Relaxed structures from a DFT study of Be on Pt's site in Pt (Fm-3m)

They can include metastable forms and reference structures, such as a clean host or a free molecule. Learned potentials proposed many of the starting structures, and made any amorphous part.

A periodic cell (BePt107), relaxed in PBEsol:
108
Lattice="0 0 11.7532 11.7532 0 0 0 11.7532 0" pbc="T T T"
Pt 5.917 0.003 1.913
Pt 9.749 0.003 1.912
Pt 7.833 1.919 1.912
Pt 3.931 1.951 1.944
Pt 11.735 1.951 1.944
Pt 5.885 3.905 1.944
Pt 9.781 3.905 1.944
Pt 5.885 7.855 1.944
Pt 9.781 7.855 1.944
Pt 3.931 9.809 1.944
Pt 7.833 9.841 1.912
Pt 11.735 9.809 1.944
Pt 1.957 0.003 1.959
Pt 1.957 3.916 1.956
Pt 3.921 5.88 1.956
Pt 7.833 5.88 1.959
Pt 11.746 5.88 1.956
Pt 1.957 7.844 1.956
Pt 3.916 0.003 3.914
Pt 7.834 0.003 3.917
Pt 11.751 0.003 3.914
Pt 1.957 1.963 3.909
Pt 5.886 1.951 3.898
Pt 9.781 1.951 3.898
Pt 3.922 3.915 3.908
Pt 7.833 3.921 3.914
Pt 11.745 3.914 3.907
Pt 1.957 5.88 3.912
Pt 5.874 5.88 3.909
Pt 9.793 5.88 3.909
Pt 3.922 7.845 3.908
Pt 7.834 7.839 3.914
Pt 11.745 7.845 3.907
Pt 1.957 9.797 3.909
Pt 5.886 9.809 3.898
Pt 9.781 9.809 3.898
Pt 1.957 0.003 5.873
Pt 5.87 0.003 5.873
Pt 9.797 0.003 5.873
Pt 3.921 1.963 5.873
Pt 7.833 1.966 5.873
Pt 11.746 1.963 5.873
Pt 1.957 3.919 5.873
Pt 5.874 3.916 5.873
Pt 9.793 3.916 5.873
Pt 3.917 5.88 5.873
Pt 7.834 5.88 5.873
Pt 11.75 5.88 5.873
Pt 1.957 7.84 5.873
Pt 5.874 7.844 5.873
Pt 9.793 7.844 5.873
Pt 3.921 9.797 5.873
Pt 7.833 9.793 5.873
Pt 11.746 9.797 5.873
Pt 3.916 0.004 7.832
Pt 7.833 0.003 7.828
Pt 11.751 0.003 7.832
Pt 1.957 1.963 7.837
Pt 5.885 1.951 7.848
Pt 9.781 1.951 7.848
Pt 3.922 3.915 7.838
Pt 7.833 3.921 7.832
Pt 11.744 3.914 7.838
Pt 1.957 5.88 7.833
Pt 5.874 5.88 7.837
Pt 9.793 5.88 7.837
Pt 3.922 7.845 7.838
Pt 7.834 7.839 7.832
Pt 11.744 7.845 7.838
Pt 1.957 9.797 7.837
Pt 5.886 9.809 7.848
Pt 9.781 9.809 7.848
Pt 1.956 0.003 9.786
Pt 5.917 0.004 9.833
Pt 9.749 0.003 9.834
Pt 7.833 1.919 9.834
Pt 3.931 1.951 9.802
Pt 11.734 1.951 9.802
Pt 1.956 3.916 9.79
Pt 5.885 3.905 9.802
Pt 9.781 3.905 9.802
Pt 3.921 5.88 9.789
Pt 7.833 5.88 9.786
Pt 11.746 5.88 9.79
Pt 1.957 7.844 9.79
Pt 5.885 7.855 9.802
Pt 9.781 7.855 9.802
Pt 3.931 9.809 9.802
Pt 7.833 9.841 9.834
Pt 11.735 9.809 9.802
Pt 0.001 0.003 11.749
Pt 3.912 0.004 11.75
Be 7.834 0.004 11.75
Pt 5.917 1.919 11.749
Pt 9.749 1.919 11.75
Pt 1.956 1.966 11.749
Pt 3.916 3.921 11.749
Pt 7.833 3.924 11.75
Pt 11.751 3.921 11.75
Pt 1.957 5.88 11.75
Pt 5.87 5.88 11.749
Pt 9.796 5.88 11.75
Pt 3.916 7.839 11.75
Pt 7.833 7.836 11.749
Pt 11.751 7.839 11.75
Pt 1.957 9.793 11.749
Pt 5.917 9.841 11.749
Pt 9.749 9.84 11.749

A periodic cell (BePt107, net moment 21.4 μB), relaxed in r2SCAN:
108
Lattice="0 0 11.821 11.821 0 0 0 11.821 0" pbc="T T T"
Pt 0.011 0 0
Pt 3.929 0 0
Be 7.881 0 0
Pt 5.961 1.92 0
Pt 9.801 1.92 0
Pt 1.97 1.977 0
Pt 0.003 3.944 0
Pt 3.937 3.944 0
Pt 7.881 3.951 0
Pt 1.97 5.91 0
Pt 5.904 5.91 0
Pt 9.858 5.91 0
Pt 0.003 7.877 0
Pt 3.937 7.877 0
Pt 7.881 7.87 0
Pt 1.97 9.844 0
Pt 5.961 9.901 0
Pt 9.801 9.901 0
Pt 5.961 0 1.92
Pt 9.801 0 1.92
Pt 7.881 1.92 1.92
Pt 7.881 9.901 1.92
Pt 1.97 0 1.977
Pt 3.96 1.955 1.955
Pt 11.801 1.955 1.955
Pt 1.97 3.935 1.973
Pt 5.925 3.921 1.955
Pt 9.836 3.921 1.955
Pt 3.946 5.91 1.973
Pt 7.881 5.91 1.977
Pt 11.816 5.91 1.973
Pt 1.97 7.886 1.973
Pt 5.925 7.9 1.955
Pt 9.836 7.9 1.955
Pt 3.96 9.866 1.955
Pt 11.801 9.866 1.955
Pt 0.003 0 3.944
Pt 3.937 0 3.944
Pt 1.97 1.973 3.935
Pt 5.925 1.955 3.921
Pt 9.836 1.955 3.921
Pt 3.951 3.929 3.929
Pt 7.881 3.944 3.944
Pt 11.81 3.929 3.929
Pt 1.97 5.91 3.939
Pt 5.907 5.91 3.935
Pt 9.854 5.91 3.935
Pt 3.951 7.892 3.929
Pt 7.881 7.877 3.944
Pt 11.81 7.892 3.929
Pt 1.97 9.848 3.935
Pt 5.925 9.866 3.921
Pt 9.836 9.866 3.921
Pt 7.881 0 3.951
Pt 1.97 0 5.91
Pt 5.904 0 5.91
Pt 9.858 0 5.91
Pt 3.946 1.973 5.91
Pt 7.881 1.977 5.91
Pt 11.816 1.973 5.91
Pt 1.97 3.939 5.91
Pt 5.907 3.935 5.91
Pt 9.854 3.935 5.91
Pt -0.001 5.91 5.91
Pt 3.941 5.91 5.91
Pt 7.881 5.91 5.91
Pt 1.97 7.882 5.91
Pt 5.907 7.886 5.91
Pt 9.854 7.886 5.91
Pt 3.946 9.848 5.91
Pt 7.881 9.844 5.91
Pt 11.816 9.848 5.91
Pt 0.003 0 7.877
Pt 3.937 0 7.877
Pt 7.881 0 7.87
Pt 1.97 1.973 7.886
Pt 5.925 1.955 7.9
Pt 9.836 1.955 7.9
Pt 3.951 3.929 7.892
Pt 7.881 3.944 7.877
Pt 11.81 3.929 7.892
Pt 1.97 5.91 7.882
Pt 5.907 5.91 7.886
Pt 9.854 5.91 7.886
Pt 3.951 7.892 7.892
Pt 7.881 7.877 7.877
Pt 11.81 7.892 7.892
Pt 1.97 9.848 7.886
Pt 5.925 9.866 7.9
Pt 9.836 9.866 7.9
Pt 1.97 0 9.844
Pt 1.97 3.935 9.848
Pt 3.946 5.91 9.848
Pt 7.881 5.91 9.844
Pt 11.816 5.91 9.848
Pt 1.97 7.886 9.848
Pt 5.961 0 9.901
Pt 9.801 0 9.901
Pt 7.881 1.92 9.901
Pt 3.96 1.955 9.866
Pt 11.801 1.955 9.866
Pt 5.925 3.921 9.866
Pt 9.836 3.921 9.866
Pt 5.925 7.9 9.866
Pt 9.836 7.9 9.866
Pt 3.96 9.866 9.866
Pt 7.881 9.901 9.901
Pt 11.801 9.866 9.866
